Relaxed structures: P42/mnm ZnSb2O6(100) on P42/mnm SnO2(100)

1 cell of ZnSb2O6(100) on 3 of SnO2(100), with [010] along [010]; the film is strained by +3.4% and +1.8% in the plane and −2.9% along its normal. The learned potential PET-MAD placed the film on the substrate, for up to three pairs of terminations. DFT then relaxed up to 6 Å on each side of the interface, with the rest of the substrate held and the rest of the film rigid, and the same atoms of each slab alone.

The strained slab of P42/mnm ZnSb2O6(100) alone (48 O, 16 Sb and 8 Zn atoms), relaxed in r2SCAN+rVV10:
72
Lattice="0 4.7519 0 -9.6145 0 0 0 0 32" pbc="T T F"
O -6.608 1.766 6.968
O -3.007 1.77 6.967
O 0 1.655 7.115
Zn -4.808 1.983 7.665
Sb -8.015 2.348 8.098
Sb -1.6 2.349 8.098
O 0 3.42 8.845
O -6.571 3.501 8.862
O -3.043 3.5 8.868
O -4.809 0.934 9.41
O -7.968 1.014 9.494
O -1.647 1.012 9.491
Sb -6.408 0.039 10.317
Sb -3.208 0.043 10.317
Zn -0.001 4.75 10.386
O -7.936 3.847 11.249
O -4.808 3.913 11.186
O -1.682 3.857 11.258
O -6.473 1.48 11.684
O -3.14 1.485 11.681
O -0.002 1.539 11.719
Sb -8.013 2.4 12.6
Zn -4.808 2.404 12.599
Sb -1.602 2.407 12.602
O -9.609 3.275 13.488
O -6.482 3.323 13.523
O -3.143 3.304 13.534
O -7.952 0.923 13.932
O -1.675 0.945 13.944
O -4.804 0.895 13.977
Sb -6.41 0.029 14.867
Sb -3.206 0.026 14.867
Zn -0.001 0.027 14.868
O -4.811 3.905 15.748
O -7.94 3.862 15.791
O -1.67 3.881 15.803
O -6.474 1.506 16.198
O -3.133 1.491 16.208
O -0.004 1.538 16.242
Sb -8.013 2.4 17.132
Zn -4.808 2.404 17.132
Sb -1.602 2.407 17.135
O -9.609 3.275 18.02
O -6.482 3.323 18.055
O -3.143 3.304 18.066
O -7.952 0.923 18.465
O -4.804 0.895 18.51
O -1.675 0.945 18.477
Sb -6.41 0.029 19.4
Sb -3.206 0.026 19.4
Zn -0.001 0.027 19.401
O -7.953 3.865 20.322
O -4.808 3.913 20.287
O -1.662 3.862 20.319
O -6.485 1.485 20.747
O -3.133 1.478 20.756
O 0 1.538 20.813
Zn -4.808 2.372 21.624
Sb -8.016 2.42 21.688
Sb -1.599 2.418 21.688
O -6.445 3.383 22.517
O -3.171 3.383 22.515
O -0.001 3.317 22.593
O -7.863 1.122 23.146
O -4.809 1.043 23.17
O -1.753 1.125 23.15
Sb -6.412 4.722 23.918
Sb -3.203 4.722 23.918
Zn -0.002 4.39 24.326
O -4.808 4.037 24.916
O -7.825 4.139 25.046
O -1.79 4.136 25.046
